Relaxed point defects in Nb2C (Pnma)

Each is one defect in a periodic cell, named by the atoms that it adds and removes. Nearby atoms may have rearranged, and its site needn't be the most stable one. Unless it was free, the lattice is the bulk crystal's, which may come from another functional.

Ti in place of one C atom (C23Nb48Ti), relaxed in r2SCAN:
72
Lattice="0 0 -9.952 0 9.2793 4.976 10.9731 0 0" pbc="T T T"
Nb 6.39 0.773 -8.772
Nb 0.525 0.773 -8.732
Ti 4.096 0.773 -8.721
Nb 8.793 2.337 -8.594
C 6.896 2.349 -7.363
C 4.155 3.964 -7.419
Nb 2.243 0.773 -6.309
Nb 2.231 3.889 -6.251
Nb 4.995 2.327 -6.241
Nb 10.495 2.316 -6.184
Nb 10.453 5.4 -6.197
Nb 4.973 5.468 -6.185
Nb 7.735 0.773 -6.106
Nb 7.728 3.886 -6.126
Nb 7.705 6.979 -6.112
C 1.38 2.313 -5.019
C 1.341 5.4 -5.016
C 1.291 8.487 -5.04
C 9.633 0.773 -4.904
C 9.609 3.857 -4.918
C 9.588 6.948 -4.931
Nb 3.261 2.31 -3.795
Nb 3.242 5.339 -3.786
Nb 3.047 8.095 -3.803
Nb 0.525 0.773 -3.734
Nb 6 0.773 -3.702
Nb 8.74 2.317 -3.651
Nb 0.492 3.852 -3.743
Nb 5.985 3.858 -3.696
Nb 0.457 6.913 -3.738
Nb 8.727 5.396 -3.643
Nb 5.976 6.968 -3.646
Nb 8.793 8.489 -3.619
C 4.132 0.773 -2.536
C 4.126 3.831 -2.498
C 6.852 2.315 -2.437
C 6.846 5.396 -2.413
C 4.155 6.862 -2.443
C 6.896 8.476 -2.387
Nb 4.991 2.305 -1.259
Nb 2.19 3.876 -1.335
Nb 2.231 6.937 -1.275
Nb 4.995 8.499 -1.265
Nb 2.269 0.773 -1.237
Nb 7.798 0.773 -1.206
Nb 10.459 2.339 -1.223
Nb 4.973 5.357 -1.209
Nb 10.453 5.426 -1.221
Nb 7.728 6.94 -1.15
Nb 10.495 8.51 -1.208
Nb 7.705 3.847 -1.136
C 1.291 2.338 -0.064
C 9.588 3.878 0.045
C 1.341 5.426 -0.04
C 1.38 8.513 -0.043
C 9.642 0.773 0.065
C 9.609 6.969 0.058
Nb 3.047 2.731 1.173
Nb 0.457 3.913 1.238
Nb 3.242 5.487 1.19
Nb 0.492 6.974 1.233
Nb 3.261 8.516 1.181
Nb 5.976 3.858 1.33
Nb 8.727 5.429 1.333
Nb 5.985 6.968 1.28
Nb 8.74 8.508 1.325
C 4.126 6.995 2.478
C 6.852 8.511 2.539
C 6.846 5.43 2.563
Nb 2.19 6.949 3.641
Nb 4.991 8.521 3.717
Nb 10.459 8.487 3.753

Ir in place of one Nb atom (C24IrNb47), relaxed in r2SCAN:
72
Lattice="0 0 -9.952 0 9.2793 4.976 10.9731 0 0" pbc="T T T"
Nb 0.516 0.775 -8.727
Nb 5.98 0.775 -8.68
Nb 8.743 2.325 -8.625
C 4.062 0.775 -7.488
C 4.122 3.867 -7.502
C 6.838 2.315 -7.408
Nb 2.233 3.841 -6.298
Ir 2.316 0.775 -6.238
Nb 4.967 2.313 -6.225
Nb 10.509 2.312 -6.206
Nb 7.728 3.865 -6.152
Nb 4.983 5.413 -6.243
Nb 10.48 5.412 -6.213
Nb 7.726 0.775 -6.141
Nb 7.721 6.961 -6.146
C 1.397 2.31 -5.025
C 1.371 5.403 -5.033
C 1.354 8.507 -5.02
C 9.638 0.775 -4.934
C 9.625 3.854 -4.945
C 9.607 6.96 -4.935
Nb 0.539 0.775 -3.764
Nb 3.263 2.309 -3.815
Nb 0.504 3.874 -3.756
Nb 3.252 5.413 -3.81
Nb 0.495 6.952 -3.761
Nb 3.214 8.5 -3.762
Nb 6.002 0.775 -3.7
Nb 8.756 2.315 -3.665
Nb 5.995 3.862 -3.716
Nb 8.735 5.408 -3.671
Nb 5.982 6.966 -3.709
Nb 8.743 8.505 -3.649
C 4.138 0.775 -2.519
C 4.124 3.87 -2.535
C 4.122 6.963 -2.526
C 6.859 2.32 -2.435
C 6.852 5.416 -2.444
C 6.838 8.514 -2.431
Nb 2.243 0.775 -1.311
Nb 4.982 2.329 -1.262
Nb 2.231 3.859 -1.321
Nb 4.983 5.417 -1.267
Nb 2.233 6.989 -1.322
Nb 7.716 0.775 -1.151
Nb 10.47 2.319 -1.226
Nb 7.721 3.869 -1.17
Nb 10.48 5.418 -1.237
Nb 7.728 6.965 -1.176
Nb 4.968 8.516 -1.249
Nb 10.509 8.517 -1.231
C 1.371 5.427 -0.057
C 1.354 2.323 -0.044
C 9.607 3.87 0.041
C 9.624 6.976 0.031
C 1.397 8.52 -0.049
C 9.623 0.775 0.061
Nb 3.214 2.33 1.214
Nb 0.495 3.877 1.215
Nb 3.252 5.417 1.166
Nb 0.504 6.956 1.22
Nb 3.263 8.521 1.161
Nb 5.982 3.864 1.267
Nb 8.735 5.422 1.305
Nb 5.995 6.968 1.26
Nb 8.756 8.515 1.311
C 4.124 6.96 2.441
C 6.852 5.413 2.531
C 6.859 8.509 2.541
Nb 2.231 6.971 3.655
Nb 4.982 8.501 3.714
Nb 10.47 8.51 3.75

Ir in place of one C atom (C23IrNb48), relaxed in r2SCAN:
72
Lattice="0 0 -9.952 0 9.2793 4.976 10.9731 0 0" pbc="T T T"
Nb 0.539 0.775 -8.741
Nb 6.409 0.775 -8.746
Ir 4.002 0.775 -8.597
Nb 8.806 2.35 -8.58
C 6.892 2.358 -7.374
C 4.162 4.008 -7.416
Nb 2.256 0.775 -6.33
Nb 2.235 3.884 -6.276
Nb 10.49 2.31 -6.181
Nb 4.99 2.356 -6.243
Nb 10.456 5.398 -6.187
Nb 4.971 5.5 -6.17
Nb 7.728 0.775 -6.099
Nb 7.724 3.889 -6.113
Nb 7.712 6.993 -6.097
C 1.383 2.308 -5.031
C 1.355 5.395 -5.018
C 1.305 8.481 -5.033
C 9.63 0.775 -4.897
C 9.606 3.853 -4.918
C 9.596 6.944 -4.926
Nb 3.108 7.942 -3.918
Nb 3.265 2.291 -3.807
Nb 0.489 3.845 -3.755
Nb 3.241 5.266 -3.785
Nb 0.528 0.775 -3.737
Nb 5.998 0.775 -3.704
Nb 5.998 3.841 -3.692
Nb 0.459 6.906 -3.723
Nb 8.741 2.314 -3.644
Nb 8.734 5.388 -3.635
Nb 5.996 6.922 -3.636
Nb 8.806 8.48 -3.604
C 4.135 0.775 -2.531
C 4.137 3.794 -2.494
C 6.849 2.311 -2.421
C 6.852 5.377 -2.391
C 4.162 6.822 -2.44
C 6.892 8.471 -2.398
Nb 2.164 3.875 -1.375
Nb 2.235 6.946 -1.3
Nb 4.99 8.474 -1.267
Nb 2.275 0.775 -1.238
Nb 7.805 0.775 -1.205
Nb 4.986 2.29 -1.241
Nb 10.465 2.339 -1.214
Nb 4.971 5.33 -1.194
Nb 10.456 5.431 -1.211
Nb 10.49 8.52 -1.205
Nb 7.712 3.837 -1.121
Nb 7.724 6.941 -1.137
C 1.305 2.348 -0.057
C 1.383 8.522 -0.055
C 1.354 5.435 -0.042
C 9.643 0.775 0.092
C 9.596 3.886 0.05
C 9.606 6.976 0.058
Nb 3.108 2.887 1.058
Nb 3.241 5.563 1.191
Nb 0.489 6.985 1.221
Nb 3.265 8.539 1.168
Nb 0.459 3.924 1.253
Nb 5.996 3.908 1.34
Nb 8.734 5.442 1.341
Nb 5.998 6.988 1.284
Nb 8.741 8.516 1.332
C 4.137 7.036 2.482
C 6.852 5.452 2.585
C 6.849 8.519 2.555
Nb 2.164 6.954 3.601
Nb 4.986 8.54 3.735
Nb 10.465 8.491 3.762

Ca in place of one Nb atom (C24CaNb47), relaxed in r2SCAN:
72
Lattice="0 0 -9.952 0 9.2793 4.976 10.9731 0 0" pbc="T T T"
Nb 0.446 0.773 -8.792
Nb 6.053 0.773 -8.739
Nb 8.737 2.331 -8.64
C 4.223 0.773 -7.618
C 4.113 3.856 -7.498
C 6.864 2.325 -7.425
Ca 2.23 0.773 -6.365
Nb 5.012 2.311 -6.271
Nb 10.483 2.342 -6.165
Nb 2.229 3.902 -6.247
Nb 7.721 3.871 -6.151
Nb 4.981 5.412 -6.241
Nb 10.466 5.425 -6.184
Nb 7.711 6.964 -6.15
Nb 7.739 0.773 -6.15
C 1.356 5.443 -4.995
C 1.366 8.513 -5.036
C 9.618 0.773 -4.923
C 1.333 2.405 -4.929
C 9.602 3.878 -4.915
C 9.606 6.964 -4.925
Nb 3.228 2.351 -3.794
Nb 3.252 5.426 -3.792
Nb 3.296 8.503 -3.844
Nb 0.507 0.773 -3.74
Nb 5.962 0.773 -3.742
Nb 8.738 2.322 -3.663
Nb 0.48 3.923 -3.708
Nb 5.99 3.868 -3.722
Nb 8.729 5.427 -3.655
Nb 0.507 7 -3.726
Nb 5.994 6.952 -3.72
Nb 8.737 8.495 -3.664
C 4.114 0.773 -2.55
C 6.847 2.319 -2.461
C 4.121 3.875 -2.534
C 4.113 6.97 -2.522
C 6.845 5.409 -2.439
C 6.864 8.501 -2.449
Nb 2.24 0.773 -1.313
Nb 4.987 2.317 -1.281
Nb 2.226 3.852 -1.309
Nb 4.981 5.414 -1.265
Nb 2.229 6.924 -1.271
Nb 5.012 8.515 -1.296
Nb 7.727 0.773 -1.205
Nb 10.466 2.327 -1.235
Nb 7.711 3.862 -1.174
Nb 10.466 5.401 -1.208
Nb 7.721 6.954 -1.175
Nb 10.483 8.484 -1.189
C 1.366 2.312 -0.06
C 9.595 0.773 0.033
C 1.356 5.383 -0.019
C 1.333 8.421 0.047
C 9.606 3.862 0.051
C 9.602 6.948 0.061
Nb 3.296 2.323 1.132
Nb 3.252 5.399 1.184
Nb 3.228 8.475 1.182
Nb 0.507 3.826 1.25
Nb 5.994 3.874 1.256
Nb 8.729 5.399 1.32
Nb 0.48 6.903 1.268
Nb 5.99 6.958 1.254
Nb 8.738 8.503 1.313
C 4.121 6.951 2.442
C 6.845 5.417 2.537
C 6.847 8.507 2.515
Nb 2.226 6.974 3.667
Nb 4.987 8.509 3.695
Nb 10.466 8.499 3.741

Ca in place of one C atom (C23CaNb48), relaxed in r2SCAN:
72
Lattice="0 0 -9.952 0 9.2793 4.976 10.9731 0 0" pbc="T T T"
Nb 6.798 0.773 -9.138
Nb 0.475 0.773 -8.727
Nb 8.805 2.379 -8.594
Ca 4.687 0.773 -8.212
C 6.793 2.302 -7.413
C 4.118 3.932 -7.436
Nb 2.242 0.773 -6.255
Nb 2.215 3.874 -6.256
Nb 7.656 0.773 -6.166
Nb 10.488 2.306 -6.195
Nb 7.732 3.876 -6.168
Nb 10.455 5.394 -6.21
Nb 4.967 5.473 -6.202
Nb 7.702 6.984 -6.132
Nb 4.98 2.481 -6.025
C 1.358 2.314 -4.996
C 1.336 5.387 -5.009
C 9.588 6.935 -4.958
C 1.29 8.504 -5.027
C 9.588 0.773 -4.941
C 9.605 3.86 -4.948
Nb 3.229 5.351 -3.779
Nb 3.022 8.204 -3.779
Nb 0.474 0.773 -3.724
Nb 5.938 0.773 -3.707
Nb 3.223 2.316 -3.736
Nb 8.705 2.33 -3.71
Nb 0.469 3.855 -3.739
Nb 5.962 3.876 -3.7
Nb 8.707 5.385 -3.671
Nb 0.46 6.916 -3.74
Nb 5.951 6.993 -3.656
Nb 8.805 8.447 -3.618
C 4.119 0.773 -2.491
C 6.829 2.331 -2.491
C 4.115 3.83 -2.48
C 4.118 6.894 -2.46
C 6.836 5.403 -2.429
C 6.793 8.524 -2.437
Nb 7.903 0.773 -1.41
Nb 2.208 3.877 -1.29
Nb 2.215 6.952 -1.28
Nb 2.254 0.773 -1.24
Nb 5.009 2.297 -1.237
Nb 10.476 2.347 -1.226
Nb 7.702 3.842 -1.156
Nb 4.967 5.353 -1.226
Nb 10.455 5.432 -1.234
Nb 7.732 6.949 -1.192
Nb 10.488 8.519 -1.219
Nb 4.98 8.345 -1.049
C 1.29 2.321 -0.051
C 9.588 3.891 0.018
C 1.336 5.439 -0.033
C 9.605 6.966 0.028
C 1.358 8.512 -0.02
C 9.631 0.773 0.056
Nb 3.022 2.622 1.197
Nb 0.46 3.91 1.236
Nb 3.229 5.474 1.197
Nb 0.469 6.971 1.237
Nb 3.223 8.51 1.24
Nb 5.951 3.833 1.32
Nb 8.707 5.441 1.305
Nb 5.962 6.95 1.276
Nb 8.705 8.496 1.266
C 6.836 5.423 2.547
C 4.115 6.996 2.496
C 6.829 8.495 2.485
Nb 2.208 6.949 3.686
Nb 5.009 8.529 3.739
Nb 10.476 8.478 3.75

Hg in place of one Nb atom (C24HgNb47), relaxed in r2SCAN:
72
Lattice="0 0 -9.952 0 9.2793 4.976 10.9731 0 0" pbc="T T T"
Nb 5.983 0.773 -8.686
Nb 8.769 2.317 -8.642
Hg 0.458 0.773 -8.344
C 4.13 0.773 -7.531
C 4.123 3.857 -7.522
C 6.863 2.317 -7.427
Nb 2.244 3.852 -6.293
Nb 4.992 5.402 -6.251
Nb 2.32 0.773 -6.228
Nb 7.731 0.773 -6.155
Nb 4.985 2.319 -6.247
Nb 10.451 2.357 -6.15
Nb 7.716 3.867 -6.156
Nb 10.471 5.417 -6.203
Nb 7.726 6.955 -6.154
C 1.428 8.416 -5.123
C 1.361 2.326 -5.01
C 1.359 5.403 -5.019
C 9.606 0.773 -4.912
C 9.6 3.875 -4.912
C 9.619 6.968 -4.933
Nb 3.245 2.322 -3.794
Nb 3.265 5.415 -3.818
Nb 0.523 6.998 -3.786
Nb 3.23 8.507 -3.814
Nb 0.5 0.773 -3.75
Nb 5.974 0.773 -3.72
Nb 0.507 3.871 -3.741
Nb 5.988 3.871 -3.718
Nb 8.742 5.416 -3.672
Nb 5.997 6.967 -3.727
Nb 8.769 8.509 -3.666
Nb 8.733 2.313 -3.644
C 4.104 0.773 -2.527
C 4.135 3.876 -2.549
C 6.857 5.417 -2.455
C 4.123 6.968 -2.546
C 6.863 8.508 -2.451
C 6.829 2.33 -2.449
Nb 2.194 0.773 -1.297
Nb 4.969 2.326 -1.264
Nb 2.245 3.944 -1.349
Nb 4.992 5.424 -1.275
Nb 2.244 6.974 -1.317
Nb 4.985 8.507 -1.271
Nb 7.652 0.773 -1.195
Nb 10.485 2.288 -1.2
Nb 7.726 3.871 -1.178
Nb 10.471 5.408 -1.227
Nb 7.716 6.959 -1.18
Nb 10.451 8.469 -1.174
C 1.428 2.409 -0.147
C 9.467 0.773 -0.027
C 9.619 3.858 0.043
C 1.359 5.423 -0.043
C 1.361 8.5 -0.035
C 9.6 6.951 0.064
Nb 3.23 2.319 1.162
Nb 0.523 3.828 1.19
Nb 5.997 3.859 1.249
Nb 3.265 5.411 1.158
Nb 0.507 6.955 1.235
Nb 3.245 8.504 1.182
Nb 8.742 5.41 1.304
Nb 5.988 6.955 1.258
Nb 8.733 8.512 1.332
C 4.135 6.95 2.427
C 6.857 5.409 2.521
C 6.829 8.495 2.527
Nb 2.245 6.882 3.627
Nb 4.969 8.5 3.712
Nb 10.485 8.538 3.776

Hg in place of one C atom (C23HgNb48), relaxed in r2SCAN:
72
Lattice="0 0 -9.952 0 9.2793 4.976 10.9731 0 0" pbc="T T T"
Nb 6.301 0.773 -8.772
Nb 0.579 0.773 -8.718
Nb 8.792 2.335 -8.59
Hg 3.78 0.773 -8.028
C 6.858 2.346 -7.4
C 4.161 4.006 -7.438
Nb 2.231 3.85 -6.317
Nb 10.451 2.315 -6.181
Nb 5.026 2.457 -6.164
Nb 10.46 5.402 -6.193
Nb 4.967 5.512 -6.197
Nb 2.084 0.773 -6.101
Nb 7.695 0.773 -6.13
Nb 7.734 3.887 -6.132
Nb 7.724 6.987 -6.109
C 1.326 2.345 -4.966
C 1.356 5.371 -5.049
C 1.34 8.491 -5.049
C 9.587 0.773 -4.901
C 9.599 3.863 -4.917
C 9.612 6.95 -4.916
Nb 3.221 7.881 -4.098
Nb 3.252 2.288 -3.801
Nb 0.477 3.862 -3.75
Nb 3.255 5.252 -3.832
Nb 0.465 0.773 -3.685
Nb 5.992 0.773 -3.718
Nb 6.011 3.843 -3.701
Nb 0.5 6.913 -3.741
Nb 6.007 6.915 -3.66
Nb 8.731 2.318 -3.648
Nb 8.744 5.402 -3.642
Nb 8.792 8.491 -3.614
C 4.134 0.773 -2.533
C 4.148 3.786 -2.522
C 4.161 6.82 -2.462
C 6.866 2.308 -2.431
C 6.865 5.371 -2.4
C 6.858 8.48 -2.424
Nb 2.172 3.888 -1.393
Nb 2.248 0.773 -1.286
Nb 5.003 2.299 -1.279
Nb 2.231 6.976 -1.341
Nb 7.782 0.773 -1.186
Nb 10.472 2.335 -1.208
Nb 4.967 5.314 -1.221
Nb 10.46 5.424 -1.217
Nb 7.734 6.939 -1.157
Nb 5.026 8.368 -1.188
Nb 10.451 8.511 -1.205
Nb 7.724 3.839 -1.133
C 1.34 2.335 -0.073
C 1.356 5.454 -0.073
C 1.326 8.481 0.01
C 9.663 0.773 0.091
C 9.612 3.876 0.06
C 9.599 6.963 0.059
Nb 3.221 2.945 0.878
Nb 3.255 5.574 1.144
Nb 0.5 3.912 1.235
Nb 0.477 6.964 1.226
Nb 3.252 8.538 1.175
Nb 6.007 3.91 1.316
Nb 8.744 5.424 1.334
Nb 6.011 6.983 1.275
Nb 8.731 8.508 1.328
C 4.148 7.04 2.454
C 6.866 8.518 2.545
C 6.865 5.455 2.576
Nb 2.172 6.938 3.583
Nb 5.003 8.526 3.697
Nb 10.472 8.491 3.768

Rh in place of one Nb atom (C24Nb47Rh), relaxed in r2SCAN:
72
Lattice="0 0 -9.952 0 9.2793 4.976 10.9731 0 0" pbc="T T T"
Nb 0.509 0.773 -8.733
Nb 5.985 0.773 -8.69
Nb 8.739 2.324 -8.628
C 4.066 0.773 -7.501
C 4.116 3.86 -7.5
C 6.835 2.314 -7.41
Nb 2.228 3.84 -6.292
Rh 2.305 0.773 -6.244
Nb 4.965 2.306 -6.232
Nb 10.509 2.314 -6.204
Nb 7.724 3.863 -6.153
Nb 4.978 5.409 -6.244
Nb 10.477 5.411 -6.212
Nb 7.726 0.773 -6.144
Nb 7.716 6.959 -6.148
C 1.394 2.32 -5.016
C 1.367 5.405 -5.03
C 1.351 8.505 -5.023
C 9.638 0.773 -4.937
C 9.62 3.853 -4.944
C 9.604 6.959 -4.937
Nb 0.543 0.773 -3.773
Nb 3.256 2.312 -3.816
Nb 3.248 5.414 -3.808
Nb 0.492 6.957 -3.76
Nb 3.216 8.501 -3.768
Nb 5.995 0.773 -3.705
Nb 8.753 2.313 -3.667
Nb 0.497 3.881 -3.749
Nb 5.991 3.861 -3.718
Nb 8.73 5.408 -3.672
Nb 5.978 6.963 -3.711
Nb 8.739 8.502 -3.652
C 4.133 0.773 -2.523
C 4.119 3.869 -2.535
C 4.116 6.965 -2.524
C 6.855 2.319 -2.44
C 6.847 5.415 -2.445
C 6.835 8.512 -2.434
Nb 2.241 0.773 -1.312
Nb 4.979 2.326 -1.265
Nb 2.227 3.856 -1.321
Nb 4.978 5.416 -1.268
Nb 2.228 6.985 -1.316
Nb 4.965 8.52 -1.256
Nb 7.714 0.773 -1.158
Nb 10.466 2.318 -1.229
Nb 7.716 3.867 -1.172
Nb 10.477 5.415 -1.236
Nb 7.724 6.963 -1.177
Nb 10.509 8.511 -1.228
C 1.367 5.421 -0.054
C 1.351 2.321 -0.047
C 9.604 3.867 0.039
C 9.62 6.973 0.032
C 1.394 8.506 -0.04
C 9.619 0.773 0.058
Nb 3.216 2.325 1.208
Nb 0.492 3.869 1.216
Nb 3.248 5.412 1.168
Nb 0.497 6.945 1.227
Nb 3.256 8.514 1.16
Nb 5.978 3.862 1.265
Nb 8.73 5.418 1.304
Nb 5.991 6.965 1.258
Nb 8.753 8.513 1.309
C 4.119 6.956 2.441
C 6.847 5.411 2.531
C 6.855 8.507 2.536
Nb 2.227 6.97 3.655
Nb 4.979 8.5 3.711
Nb 10.466 8.508 3.747

Rh in place of one C atom (C23Nb48Rh), relaxed in r2SCAN:
72
Lattice="0 0 -9.952 0 9.2793 4.976 10.9731 0 0" pbc="T T T"
Nb 0.53 0.773 -8.735
Nb 6.397 0.773 -8.75
Rh 4.022 0.773 -8.627
Nb 8.799 2.347 -8.584
C 6.886 2.353 -7.376
C 4.155 3.993 -7.424
Nb 2.253 0.773 -6.324
Nb 2.232 3.88 -6.278
Nb 10.486 2.309 -6.182
Nb 4.99 2.356 -6.232
Nb 10.454 5.397 -6.189
Nb 4.968 5.489 -6.179
Nb 7.724 0.773 -6.104
Nb 7.721 3.885 -6.118
Nb 7.709 6.988 -6.101
C 1.379 2.305 -5.031
C 1.351 5.393 -5.016
C 1.305 8.485 -5.031
C 9.625 0.773 -4.899
C 9.604 3.852 -4.919
C 9.593 6.942 -4.927
Nb 3.1 7.984 -3.9
Nb 3.261 2.292 -3.805
Nb 0.488 3.844 -3.754
Nb 3.239 5.279 -3.788
Nb 0.522 0.773 -3.737
Nb 5.993 0.773 -3.703
Nb 5.994 3.845 -3.695
Nb 0.457 6.906 -3.726
Nb 8.736 2.312 -3.645
Nb 8.73 5.387 -3.637
Nb 5.989 6.93 -3.643
Nb 8.799 8.479 -3.608
C 4.13 0.773 -2.531
C 4.132 3.799 -2.496
C 6.845 2.311 -2.424
C 6.848 5.379 -2.397
C 4.155 6.833 -2.448
C 6.886 8.473 -2.4
Nb 2.169 3.875 -1.364
Nb 2.263 0.773 -1.252
Nb 2.232 6.946 -1.302
Nb 4.99 8.47 -1.256
Nb 7.798 0.773 -1.201
Nb 4.985 2.292 -1.245
Nb 10.461 2.337 -1.214
Nb 4.968 5.337 -1.203
Nb 10.454 5.429 -1.213
Nb 10.486 8.517 -1.206
Nb 7.709 3.838 -1.125
Nb 7.721 6.941 -1.142
C 1.305 2.341 -0.055
C 1.379 8.521 -0.055
C 9.593 3.884 0.049
C 1.351 5.433 -0.04
C 9.641 0.773 0.088
C 9.604 6.974 0.057
Nb 3.1 2.842 1.076
Nb 3.239 5.547 1.188
Nb 0.488 6.982 1.222
Nb 3.261 8.533 1.171
Nb 0.457 3.92 1.25
Nb 5.989 3.896 1.333
Nb 8.73 5.439 1.339
Nb 5.994 6.981 1.281
Nb 8.736 8.514 1.331
C 4.132 7.027 2.48
C 6.848 5.446 2.579
C 6.845 8.515 2.552
Nb 2.169 6.95 3.612
Nb 4.985 8.534 3.731
Nb 10.461 8.489 3.762
